Relaxed structures from a DFT study of C on As's site at the As core of the perfect 60° dislocation in GaAs (F-43m)

They can include metastable forms and reference structures, such as a clean host or a free molecule. Learned potentials proposed many of the starting structures, and made any amorphous part.

The defect in the dipole's cell (As287CGa288, charge +1), relaxed in r2SCAN:
576
Lattice="18.9511 -19.7375 -0.8986 22.6495 19.7375 0.508 0 0 16.0337" pbc="T T T"
As 24.817 -0.433 -0.215
As 23.011 -3.709 0.02
Ga 18.344 -2.877 0.003
Ga 25.318 -2.869 0.024
Ga 23.179 -6.174 0.146
As 16.108 -3.753 0.086
As 20.652 -16.858 0.208
Ga 23.031 -16.028 0.216
As 23.19 -13.56 0.24
As 25.606 -10.277 0.238
Ga 20.927 -9.454 0.223
As 20.871 -6.992 0.163
As 27.955 -6.917 0.215
Ga 16.27 -6.204 0.219
As 30.336 -3.431 0.196
Ga 16.131 -16.041 0.263
As 16.28 -13.587 0.319
Ga 25.553 -12.769 0.262
Ga 18.582 -12.742 0.263
As 18.623 -10.284 0.262
Ga 27.949 -9.436 0.283
As 14.031 -7.113 0.339
Ga 30.298 -5.987 0.281
Ga 11.657 -3.321 0.32
As 11.232 -0.922 0.329
Ga 14.081 -9.528 0.36
As 11.783 -10.292 0.505
Ga 32.882 -2.734 0.496
Ga 9.45 -6.361 0.642
As 7.152 -7.064 0.718
As 40.441 -0.436 0.66
As 33.512 -0.314 0.734
Ga 35.926 0.447 0.69
As 9.414 -3.971 0.83
As 36.467 2.872 0.834
Ga 5.141 -2.858 0.872
Ga 1.213 0.444 1.044
Ga 32.14 3.965 1.006
Ga 34.443 7.039 0.955
As 5.695 -0.448 1.073
As 29.904 3.105 1.145
As 32.131 6.354 1.057
As 8.815 2.651 1.202
Ga 27.561 7.07 1.241
Ga 29.81 10.267 1.159
Ga 11.296 3.47 1.328
As 11.307 6.011 1.283
Ga 13.648 6.929 1.348
As 13.655 9.448 1.29
As 27.519 9.49 1.256
Ga 25.328 13.585 1.336
Ga 8.123 0.184 1.404
Ga 25.445 3.742 1.42
As 18.406 6.156 1.423
As 25.312 6.186 1.357
Ga 20.715 6.985 1.413
As 20.67 9.445 1.382
Ga 16.002 10.275 1.359
Ga 22.975 10.28 1.353
As 23.026 12.735 1.38
As 16.064 12.763 1.36
Ga 18.426 13.56 1.399
As 25.488 16.035 1.413
As 16.254 2.843 1.496
As 23.208 2.86 1.516
Ga 18.563 3.694 1.511
As 18.625 16.024 1.458
Ga 21.001 16.866 1.463
As 14.431 -0.518 1.709
Ga 16.69 0.402 1.718
Ga 23.615 0.422 1.747
As 21.355 -0.439 1.771
As 28.271 -0.356 1.786
As 19.517 -3.716 2.031
Ga 21.795 -2.881 1.997
As 26.601 -3.655 2.073
Ga 14.957 -2.94 2.073
Ga 28.948 -2.769 2.13
Ga 30.272 0.9 2.073
Ga 19.543 -16.023 2.222
Ga 22.041 -12.735 2.244
As 22.092 -10.269 2.231
Ga 24.423 -9.456 2.232
As 17.42 -7.013 2.226
As 24.387 -6.979 2.168
Ga 19.699 -6.173 2.161
Ga 26.714 -6.135 2.196
As 17.209 -16.884 2.256
As 19.712 -13.563 2.261
Ga 15.186 -12.741 2.341
As 29.116 -10.308 2.309
Ga 17.484 -9.464 2.273
As 31.476 -6.881 2.317
As 12.829 -4.002 2.294
As 15.204 -10.307 2.366
Ga 12.902 -6.4 2.377
Ga 10.631 -9.535 2.536
Ga 33.855 -6.117 2.46
As 34.019 -3.633 2.508
As 10.61 -7.134 2.593
Ga 36.458 -2.858 2.57
Ga 6.094 -6.176 2.739
As 36.983 -0.429 2.685
Ga 39.369 0.42 2.676
As 6.191 -3.736 2.827
Ga 8.411 -2.742 2.82
Ga 32.579 0.73 2.783
As 10.901 -0.858 2.882
Ga 35.467 3.79 2.86
As 35.541 6.213 2.94
C 8.925 -0.749 3.007
As 2.278 -0.415 3.047
As 33.176 3.086 2.979
Ga 4.654 0.426 3.079
As 5.216 2.857 3.111
Ga 30.995 7.107 3.086
As 30.96 9.508 3.141
Ga 7.668 3.627 3.155
Ga 28.761 3.899 3.168
As 7.758 6.115 3.176
As 28.717 6.306 3.227
Ga 10.128 6.906 3.259
As 24.121 9.464 3.349
Ga 12.486 10.327 3.272
Ga 26.403 10.319 3.275
As 26.443 12.76 3.32
As 12.653 2.796 3.382
As 26.596 2.913 3.43
As 14.881 6.138 3.376
As 21.886 6.165 3.421
Ga 17.213 6.977 3.413
Ga 24.167 7.014 3.366
As 17.181 9.451 3.372
Ga 19.512 10.268 3.386
As 19.573 12.733 3.401
Ga 21.903 13.566 3.394
Ga 24.432 16.89 3.437
Ga 13.069 0.38 3.545
As 19.768 2.864 3.541
Ga 15.014 3.662 3.464
Ga 22.044 3.71 3.505
As 22.098 16.024 3.458
Ga 20.16 0.419 3.739
Ga 27.04 0.497 3.738
As 17.894 -0.44 3.754
As 24.817 -0.432 3.795
As 23.012 -3.709 4.031
Ga 18.34 -2.878 4.015
Ga 25.319 -2.869 4.034
As 16.1 -3.745 4.102
Ga 11.549 -3.087 4.127
As 20.655 -16.859 4.218
Ga 23.034 -16.029 4.212
As 23.192 -13.561 4.248
As 25.608 -10.277 4.249
Ga 20.929 -9.454 4.234
As 20.872 -6.992 4.175
As 27.956 -6.916 4.226
Ga 16.268 -6.195 4.229
Ga 23.181 -6.174 4.157
As 30.337 -3.431 4.206
Ga 16.131 -16.04 4.275
As 16.281 -13.586 4.332
Ga 25.554 -12.769 4.274
Ga 18.583 -12.742 4.273
As 18.624 -10.284 4.274
Ga 27.95 -9.434 4.294
Ga 30.299 -5.987 4.29
Ga 14.076 -9.506 4.392
As 14.024 -7.086 4.394
As 11.783 -10.287 4.517
Ga 32.882 -2.734 4.507
Ga 9.455 -6.308 4.59
As 7.16 -7.036 4.719
As 9.376 -3.896 4.693
As 40.445 -0.437 4.673
As 33.512 -0.315 4.745
Ga 8.341 0.16 4.729
Ga 35.926 0.447 4.702
As 36.467 2.871 4.845
Ga 5.176 -2.858 4.852
As 5.839 -0.469 5.01
Ga 32.14 3.968 5.016
Ga 34.444 7.042 4.967
Ga 1.218 0.441 5.06
As 8.858 2.657 5.104
As 32.132 6.357 5.067
As 29.904 3.108 5.155
Ga 27.565 7.079 5.248
Ga 29.817 10.289 5.164
Ga 11.32 3.5 5.334
As 11.312 6.031 5.289
As 13.658 9.455 5.297
As 27.526 9.501 5.262
Ga 25.337 13.589 5.34
Ga 25.447 3.746 5.428
As 18.408 6.159 5.431
As 25.316 6.191 5.366
Ga 13.655 6.938 5.358
Ga 20.716 6.988 5.421
As 20.672 9.448 5.39
Ga 16.005 10.28 5.368
Ga 22.978 10.284 5.36
As 23.033 12.739 5.386
As 16.066 12.766 5.369
Ga 18.428 13.562 5.409
As 25.512 16.039 5.418
As 16.253 2.856 5.505
As 23.21 2.864 5.525
Ga 18.563 3.696 5.521
As 18.627 16.025 5.468
Ga 21.004 16.866 5.475
As 14.343 -0.51 5.593
Ga 16.616 0.407 5.669
As 21.357 -0.438 5.78
As 28.27 -0.355 5.796
Ga 23.616 0.425 5.757
As 19.513 -3.713 6.041
Ga 21.792 -2.88 6.005
As 26.601 -3.655 6.083
Ga 14.887 -2.921 6.056
Ga 28.948 -2.768 6.139
Ga 30.271 0.902 6.083
Ga 19.547 -16.023 6.23
As 22.095 -10.271 6.241
Ga 24.425 -9.458 6.244
As 17.418 -7.008 6.235
As 24.388 -6.98 6.179
Ga 19.698 -6.17 6.171
Ga 26.714 -6.135 6.206
As 12.668 -3.771 6.24
As 17.212 -16.885 6.265
As 19.714 -13.564 6.271
Ga 22.044 -12.738 6.252
As 29.117 -10.311 6.319
Ga 17.484 -9.458 6.282
As 31.477 -6.881 6.326
Ga 15.186 -12.739 6.351
As 15.205 -10.306 6.379
Ga 12.835 -6.21 6.356
Ga 10.629 -9.487 6.527
Ga 33.856 -6.117 6.469
As 34.02 -3.633 6.518
As 10.587 -7.075 6.574
Ga 36.46 -2.858 6.58
As 36.985 -0.428 6.696
Ga 39.373 0.418 6.686
Ga 6.075 -6.198 6.753
As 6.167 -3.767 6.84
Ga 8.464 -3.054 6.808
Ga 32.578 0.731 6.793
Ga 35.467 3.791 6.869
As 35.541 6.214 6.949
As 9.102 -0.695 6.968
As 2.351 -0.419 7.027
Ga 4.764 0.416 7.032
As 33.176 3.087 6.989
As 5.232 2.852 7.102
Ga 7.682 3.564 7.113
Ga 30.998 7.122 7.092
As 30.963 9.526 7.146
Ga 28.762 3.906 7.176
As 7.772 6.075 7.165
As 28.72 6.314 7.235
Ga 10.131 6.902 7.269
Ga 12.487 10.326 7.281
Ga 26.397 10.308 7.284
As 26.429 12.744 7.329
As 12.668 2.736 7.361
As 26.598 2.916 7.439
As 14.882 6.14 7.385
As 21.883 6.162 7.43
Ga 17.212 6.979 7.422
Ga 24.163 7.009 7.374
As 17.183 9.453 7.38
As 24.115 9.458 7.357
Ga 19.514 10.271 7.394
As 19.578 12.735 7.408
Ga 21.91 13.568 7.4
Ga 24.453 16.893 7.438
Ga 13.15 0.279 7.544
As 19.762 2.864 7.549
Ga 14.988 3.661 7.466
Ga 22.039 3.707 7.514
As 22.114 16.025 7.463
As 17.852 -0.434 7.73
Ga 20.128 0.414 7.729
Ga 27.039 0.5 7.747
As 24.815 -0.43 7.804
As 23.009 -3.708 8.04
Ga 18.306 -2.869 8.007
Ga 25.316 -2.868 8.042
As 16.062 -3.736 8.084
As 20.668 -16.863 8.22
Ga 23.048 -16.039 8.215
Ga 20.929 -9.453 8.241
As 20.871 -6.991 8.183
As 27.957 -6.92 8.235
Ga 16.249 -6.182 8.226
Ga 23.18 -6.174 8.167
As 30.337 -3.432 8.214
Ga 16.133 -16.041 8.282
As 16.283 -13.589 8.338
As 23.199 -13.571 8.252
Ga 25.565 -12.794 8.269
Ga 18.583 -12.74 8.281
As 18.624 -10.282 8.281
As 25.613 -10.295 8.253
Ga 27.951 -9.439 8.304
As 13.985 -7.028 8.348
Ga 30.299 -5.989 8.299
Ga 14.056 -9.461 8.372
Ga 11.637 -3.031 8.353
As 11.126 -0.668 8.377
As 11.773 -10.266 8.51
Ga 32.882 -2.735 8.515
Ga 9.459 -6.352 8.627
As 7.155 -7.047 8.734
As 40.474 -0.439 8.669
Ga 35.926 0.448 8.71
As 9.463 -3.969 8.762
As 33.512 -0.315 8.753
Ga 5.184 -2.864 8.878
As 36.467 2.873 8.853
Ga 8.207 0.341 9.02
Ga 1.262 0.434 9.043
Ga 32.14 3.974 9.023
Ga 34.441 7.06 8.967
As 5.777 -0.456 9.07
As 32.131 6.364 9.073
As 8.849 2.751 9.159
As 29.905 3.11 9.161
Ga 29.812 10.282 9.175
Ga 11.36 3.475 9.321
As 11.319 6.018 9.293
Ga 27.562 7.074 9.257
As 13.66 9.455 9.307
As 27.522 9.495 9.272
Ga 25.443 3.743 9.437
As 18.407 6.161 9.439
As 25.313 6.188 9.374
Ga 13.654 6.939 9.365
Ga 20.714 6.988 9.429
As 20.672 9.448 9.398
Ga 16.006 10.28 9.376
Ga 22.977 10.283 9.369
As 23.032 12.739 9.396
As 16.068 12.767 9.377
Ga 18.431 13.562 9.416
Ga 25.336 13.588 9.352
As 25.515 16.04 9.429
As 16.25 2.849 9.507
As 23.206 2.862 9.534
Ga 18.554 3.697 9.528
As 18.635 16.026 9.474
Ga 21.015 16.866 9.478
As 14.437 -0.518 9.641
Ga 16.67 0.403 9.715
As 21.335 -0.437 9.78
As 28.271 -0.355 9.803
Ga 23.6 0.422 9.761
As 19.496 -3.71 10.035
Ga 21.778 -2.878 10.006
As 26.6 -3.655 10.09
Ga 14.922 -2.92 10.089
Ga 28.947 -2.768 10.147
Ga 30.271 0.905 10.09
Ga 19.553 -16.027 10.232
As 22.096 -10.274 10.246
Ga 24.429 -9.469 10.248
As 17.406 -7.002 10.233
As 24.39 -6.987 10.185
Ga 19.687 -6.167 10.172
Ga 26.713 -6.136 10.214
As 17.217 -16.887 10.268
As 19.718 -13.567 10.275
Ga 15.181 -12.728 10.345
Ga 22.048 -12.741 10.257
As 29.119 -10.318 10.329
Ga 17.477 -9.453 10.284
As 31.477 -6.883 10.335
As 12.744 -3.864 10.342
As 15.194 -10.292 10.358
Ga 12.863 -6.276 10.392
Ga 10.633 -9.514 10.548
Ga 33.857 -6.118 10.477
As 34.021 -3.634 10.524
As 10.602 -7.113 10.602
Ga 36.462 -2.858 10.583
As 36.994 -0.43 10.697
Ga 39.385 0.416 10.681
Ga 6.072 -6.209 10.767
Ga 8.456 -3.076 10.817
Ga 32.578 0.733 10.799
As 6.161 -3.778 10.866
Ga 35.465 3.799 10.873
As 33.175 3.09 10.994
As 35.536 6.225 10.951
As 9.057 -0.711 11.136
As 2.32 -0.419 11.057
Ga 4.71 0.425 11.078
As 5.223 2.857 11.125
Ga 30.995 7.116 11.102
Ga 7.663 3.602 11.166
Ga 28.761 3.902 11.184
As 7.769 6.096 11.194
As 28.718 6.309 11.243
As 30.962 9.518 11.157
Ga 10.14 6.89 11.277
Ga 12.487 10.324 11.29
Ga 26.394 10.304 11.293
As 26.425 12.74 11.341
As 12.667 2.72 11.371
As 26.596 2.914 11.446
As 14.879 6.132 11.392
As 21.881 6.161 11.438
Ga 17.208 6.974 11.43
Ga 24.161 7.007 11.383
As 17.181 9.45 11.389
As 24.113 9.456 11.366
Ga 19.512 10.268 11.403
As 19.576 12.733 11.417
Ga 21.907 13.566 11.41
Ga 13.137 0.262 11.534
Ga 14.989 3.65 11.47
Ga 22.036 3.706 11.523
As 22.112 16.024 11.474
Ga 24.451 16.889 11.451
As 19.759 2.861 11.557
As 17.874 -0.439 11.769
As 24.809 -0.432 11.808
Ga 20.142 0.415 11.756
Ga 27.034 0.497 11.752
As 23.004 -3.709 12.039
Ga 18.328 -2.875 12.026
Ga 25.312 -2.869 12.046
As 16.087 -3.741 12.113
As 20.66 -16.86 12.232
Ga 23.038 -16.029 12.233
Ga 20.926 -9.454 12.245
As 20.867 -6.991 12.184
As 27.957 -6.92 12.242
Ga 16.26 -6.189 12.243
Ga 23.176 -6.175 12.168
As 30.337 -3.432 12.222
Ga 16.133 -16.039 12.282
As 16.28 -13.585 12.333
As 23.195 -13.563 12.264
Ga 25.562 -12.789 12.297
Ga 18.582 -12.741 12.283
As 18.621 -10.283 12.282
As 25.611 -10.291 12.269
Ga 27.951 -9.44 12.311
Ga 30.299 -5.989 12.307
Ga 14.071 -9.506 12.384
As 14.017 -7.088 12.366
Ga 11.636 -3.053 12.371
As 11.778 -10.28 12.532
Ga 32.883 -2.734 12.521
As 11.141 -0.683 12.452
Ga 9.466 -6.369 12.642
As 7.157 -7.054 12.746
As 40.452 -0.438 12.682
Ga 35.931 0.449 12.711
As 9.461 -3.984 12.777
As 33.516 -0.314 12.757
Ga 5.18 -2.866 12.902
As 36.468 2.875 12.855
Ga 32.14 3.969 13.031
Ga 34.441 7.049 12.982
As 5.741 -0.452 13.113
Ga 1.228 0.44 13.063
As 32.13 6.358 13.082
Ga 8.171 0.326 13.167
As 8.834 2.736 13.199
As 29.904 3.107 13.17
Ga 29.811 10.276 13.185
Ga 11.346 3.448 13.329
As 11.317 6 13.309
Ga 27.562 7.071 13.266
As 13.657 9.449 13.315
As 27.521 9.491 13.281
Ga 25.444 3.742 13.445
As 18.402 6.153 13.447
As 25.313 6.186 13.382
Ga 13.65 6.929 13.371
Ga 20.711 6.983 13.438
As 20.669 9.444 13.407
Ga 16.003 10.276 13.384
Ga 22.974 10.28 13.378
As 23.028 12.736 13.405
As 16.066 12.763 13.386
Ga 18.428 13.56 13.424
Ga 25.332 13.585 13.363
As 25.511 16.037 13.444
As 16.242 2.838 13.518
As 23.207 2.86 13.541
Ga 18.551 3.689 13.537
As 18.628 16.024 13.482
Ga 21.005 16.865 13.485
As 14.393 -0.531 13.693
Ga 16.648 0.389 13.734
As 21.351 -0.44 13.796
As 28.269 -0.356 13.809
Ga 23.611 0.422 13.773
As 19.514 -3.714 14.05
Ga 21.792 -2.882 14.018
As 26.598 -3.655 14.095
Ga 14.937 -2.926 14.113
Ga 30.272 0.899 14.092
Ga 19.545 -16.023 14.243
As 17.418 -7.011 14.244
As 24.385 -6.979 14.19
Ga 19.697 -6.172 14.183
Ga 26.712 -6.135 14.219
Ga 28.946 -2.769 14.153
As 17.209 -16.882 14.277
As 19.711 -13.563 14.283
Ga 22.041 -12.736 14.268
As 22.091 -10.269 14.254
As 29.116 -10.319 14.335
Ga 17.484 -9.462 14.294
Ga 24.422 -9.457 14.255
As 31.476 -6.884 14.342
As 12.778 -3.935 14.311
Ga 15.188 -12.748 14.356
As 15.207 -10.317 14.372
Ga 12.874 -6.342 14.387
Ga 33.855 -6.118 14.485
As 34.019 -3.633 14.532
Ga 10.629 -9.516 14.565
As 10.595 -7.113 14.63
Ga 36.459 -2.858 14.592
As 36.985 -0.428 14.706
Ga 39.371 0.421 14.694
Ga 6.07 -6.211 14.775
Ga 32.579 0.729 14.805
As 6.16 -3.78 14.886
Ga 8.471 -3.12 14.852
Ga 35.467 3.789 14.882
As 33.175 3.085 15.002
As 35.541 6.212 14.961
As 2.289 -0.416 15.069
Ga 4.664 0.443 15.097
As 5.211 2.863 15.139
Ga 30.995 7.109 15.11
Ga 7.663 3.572 15.215
Ga 28.761 3.899 15.193
As 7.766 6.078 15.215
As 30.961 9.511 15.166
As 8.979 -0.746 15.321
As 28.717 6.307 15.252
Ga 10.131 6.889 15.284
Ga 12.485 10.322 15.297
Ga 26.393 10.302 15.301
As 26.424 12.738 15.35
As 12.647 2.729 15.418
As 14.875 6.127 15.402
As 21.881 6.16 15.446
Ga 17.208 6.97 15.438
Ga 24.161 7.006 15.391
As 17.179 9.446 15.397
As 24.112 9.454 15.374
Ga 19.51 10.265 15.411
As 19.572 12.73 15.426
Ga 21.902 13.564 15.419
As 26.596 2.913 15.455
Ga 14.992 3.647 15.485
Ga 22.039 3.705 15.53
As 22.098 16.022 15.481
Ga 24.432 16.891 15.457
As 19.763 2.859 15.564
Ga 13.255 0.333 15.67
As 17.879 -0.443 15.777
Ga 20.149 0.413 15.763
Ga 27.04 0.497 15.762
